Relaxed structures from a DFT study of a free-standing (0001) film of 10 cation layers cut from wurtzite (P63mc) ZnO; bare

They can include metastable forms, forms that only their symmetry keeps from distorting, and reference structures, such as a clean host or a free molecule. Many lattices were held, and may come from another functional. Learned potentials proposed many of the starting structures, and made any amorphous part.

A film (10 O and 10 Zn atoms), relaxed in r2SCAN+rVV10:
20
Lattice="3.2307 0 0 1.6153 2.7978 0 0 0 35.8" pbc="T T F"
O 3.199 1.838 7.006
Zn 1.584 0.905 7.06
O 1.59 0.902 9.444
Zn 3.206 1.834 9.432
Zn 1.595 0.903 11.863
O 3.21 1.836 11.859
O 1.603 0.918 14.277
Zn 3.219 1.851 14.274
Zn 1.614 0.929 16.696
O 3.229 1.862 16.694
O 1.616 0.937 19.111
Zn 3.231 1.869 19.108
Zn 1.63 0.955 21.53
O 3.245 1.887 21.527
O 1.634 0.963 23.944
Zn 3.249 1.896 23.941
Zn 1.632 0.963 26.371
O 3.247 1.895 26.358
Zn 3.245 1.892 28.739
O 1.63 0.959 28.794
